Relaxed structures: PdCuF6

In PdCuF6, one Cu atom in 4 was replaced by Ni, Cd or Au. All runs used one cell of 32 atoms, in which the atoms and the lattice relaxed.

PdCuF6 (R-3), spin-polarized, relaxed in r2SCAN:
{"group": "R-3", "cell": {"a": 4.952, "c": 13.549}, "sites": [["Cu", "3a", 0, 0, 0], ["F", "18f", 0, 0.6376, 0.7498], ["Pd", "3b", 0, 0, 0.5]]}

PdCuF6 (R-3), spin-polarized, relaxed in PBEsol:
{"group": "R-3", "cell": {"a": 4.988, "c": 13.508}, "sites": [["Cu", "3a", 0, 0, 0], ["F", "18f", 0.0019, 0.3659, 0.2498], ["Pd", "3b", 0, 0, 0.5]]}

Ni substituting for Cu in PdCuF6 (R-3), 1 in 4, spin-polarized, relaxed in r2SCAN:
{"group": "R-3", "cell": {"a": 9.864, "c": 13.544}, "sites": [["Cu", "9e", 0, 0.5, 0], ["F", "18f", 0.0012, 0.1793, 0.75], ["F", "18f", 0.0017, 0.6795, 0.7499], ["F", "18f", 0.0121, 0.8439, 0.9162], ["F", "18f", 0.0161, 0.1685, 0.416], ["Ni", "3a", 0, 0, 0], ["Pd", "3b", 0, 0, 0.5], ["Pd", "9d", 0, 0.5, 0.5]]}

Ni substituting for Cu in PdCuF6 (R-3), 1 in 4, spin-polarized, relaxed in PBEsol:
{"group": "R-3", "cell": {"a": 9.939, "c": 13.489}, "sites": [["Cu", "9e", 0, 0.5, 0], ["F", "18f", 0.0009, 0.6815, 0.7503], ["F", "18f", 0.0012, 0.1817, 0.75], ["F", "18f", 0.0141, 0.1658, 0.4167], ["F", "18f", 0.015, 0.8485, 0.9173], ["Ni", "3a", 0, 0, 0], ["Pd", "3b", 0, 0, 0.5], ["Pd", "9d", 0, 0.5, 0.5]]}

Ni substituting for Cu in PdCuF6 (R-3), 1 in 4, spin-polarized, relaxed in HSE06:
{"group": "R-3", "cell": {"a": 10.076, "c": 13.524}, "sites": [["Cu", "9e", 0, 0.5, 0], ["F", "18f", 0.0079, 0.6832, 0.7537], ["F", "18f", 0.009, 0.1869, 0.7501], ["F", "18f", 0.0188, 0.8473, 0.9141], ["F", "18f", 0.0225, 0.1649, 0.4183], ["Ni", "3a", 0, 0, 0], ["Pd", "3b", 0, 0, 0.5], ["Pd", "9d", 0, 0.5, 0.5]]}

Cd substituting for Cu in PdCuF6 (R-3), 1 in 4, spin-polarized, relaxed in r2SCAN:
{"group": "R-3", "cell": {"a": 9.892, "c": 13.858}, "sites": [["Cd", "3a", 0, 0, 0], ["Cu", "9e", 0, 0.5, 0], ["F", "18f", 0.0017, 0.1836, 0.7484], ["F", "18f", 0.0018, 0.3528, 0.59], ["F", "18f", 0.0052, 0.1761, 0.0984], ["F", "18f", 0.0228, 0.1696, 0.4179], ["Pd", "3b", 0, 0, 0.5], ["Pd", "9d", 0, 0.5, 0.5]]}

Cd substituting for Cu in PdCuF6 (R-3), 1 in 4, spin-polarized, relaxed in PBEsol:
{"group": "R-3", "cell": {"a": 10.017, "c": 13.769}, "sites": [["Cd", "3a", 0, 0, 0], ["Cu", "9e", 0, 0.5, 0], ["F", "18f", 0.0001, 0.825, 0.9055], ["F", "18f", 0.0003, 0.1837, 0.752], ["F", "18f", 0.008, 0.6521, 0.4094], ["F", "18f", 0.0251, 0.1692, 0.418], ["Pd", "3b", 0, 0, 0.5], ["Pd", "9d", 0, 0.5, 0.5]]}

Cd substituting for Cu in PdCuF6 (R-3), 1 in 4, spin-polarized, relaxed in HSE06:
{"group": "R-3", "cell": {"a": 10.163, "c": 13.779}, "sites": [["Cd", "3a", 0, 0, 0], ["Cu", "9e", 0, 0.5, 0], ["F", "18f", 0.0011, 0.3586, 0.5891], ["F", "18f", 0.0036, 0.8329, 0.8993], ["F", "18f", 0.0044, 0.1945, 0.7494], ["F", "18f", 0.0259, 0.1642, 0.4198], ["Pd", "3b", 0, 0, 0.5], ["Pd", "9d", 0, 0.5, 0.5]]}

Au substituting for Cu in PdCuF6 (R-3), 1 in 4, spin-polarized, relaxed in r2SCAN:
{"group": "R-3", "cell": {"a": 9.943, "c": 13.857}, "sites": [["Au", "3a", 0, 0, 0], ["Cu", "9e", 0, 0.5, 0], ["F", "18f", 0.0001, 0.1836, 0.7499], ["F", "18f", 0.0017, 0.1704, 0.0937], ["F", "18f", 0.0046, 0.6523, 0.4111], ["F", "18f", 0.0243, 0.1705, 0.4174], ["Pd", "3b", 0, 0, 0.5], ["Pd", "9d", 0, 0.5, 0.5]]}

Au substituting for Cu in PdCuF6 (R-3), 1 in 4, spin-polarized, relaxed in PBEsol:
{"group": "R-3", "cell": {"a": 10.058, "c": 13.779}, "sites": [["Au", "3a", 0, 0, 0], ["Cu", "9e", 0, 0.5, 0], ["F", "18f", 0.0007, 0.8141, 0.2485], ["F", "18f", 0.0028, 0.8327, 0.9081], ["F", "18f", 0.0114, 0.6552, 0.4108], ["F", "18f", 0.0243, 0.1684, 0.418], ["Pd", "3b", 0, 0, 0.5], ["Pd", "9d", 0, 0.5, 0.5]]}
